Relaxed structures: Fm-3m HoTe(100) on Pm-3m BaSnO3(100)

1 cell of HoTe(100) on 1 of BaSnO3(100), with [01-1] along [010]; the film is strained by −4.2% and −4.2% in the plane and +0.5% along its normal. The learned potential PET-MAD placed the film on the substrate, for up to three pairs of terminations. DFT then relaxed up to 6 Å on each side of the interface, with the rest of the substrate held and the rest of the film rigid, and the same atoms of each slab alone.

The interface (5 Ba, 4 Ho, 15 O, 5 Sn and 4 Te atoms), relaxed in r2SCAN+rVV10:
33
Lattice="4.1233 0 0 0 4.1233 0 0 0 48" pbc="T T F"
O 2.059 2.06 7.419
Ba 0.001 4.122 7.543
O 0 2.06 9.48
Sn 2.061 2.059 9.458
O 2.062 4.122 9.48
O 2.061 2.062 11.529
Ba 4.121 4.12 11.558
O 2.062 0 13.592
O 0 2.062 13.592
Sn 2.062 2.062 13.592
Ba 0 0 15.654
O 2.062 2.062 15.654
O 2.062 0 17.716
O 0 2.062 17.716
Sn 2.062 2.062 17.716
Ba 0 0 19.777
O 2.062 2.062 19.777
O 2.059 0 21.834
O 4.113 2.06 21.827
Sn 2.054 2.061 21.852
Ba 0.014 4.119 23.762
O 2.018 2.065 23.893
Sn 3.241 2 26.918
O 1.294 1.989 27.938
O 3.308 4.043 27.947
Ho 1.241 4.053 28.921
Te 3.326 1.97 30.776
Ho 3.317 4.032 33.082
Te 1.254 1.97 34.12
Te 3.314 4.031 36.511
Ho 1.253 1.968 37.424
Ho 3.316 4.032 39.62
Te 1.254 1.971 40.553

The strained slab of Fm-3m HoTe(100) alone (4 Ho and 4 Te atoms), relaxed in r2SCAN+rVV10:
8
Lattice="4.1233 0 0 0 4.1233 0 0 0 24" pbc="T T F"
Te 3.262 4.011 6.828
Ho 1.2 1.95 7.68
Ho 3.261 4.011 9.953
Te 1.2 1.95 10.714
Te 3.26 4.012 13.309
Ho 1.2 1.949 14.221
Ho 3.262 4.013 16.417
Te 1.2 1.952 17.35
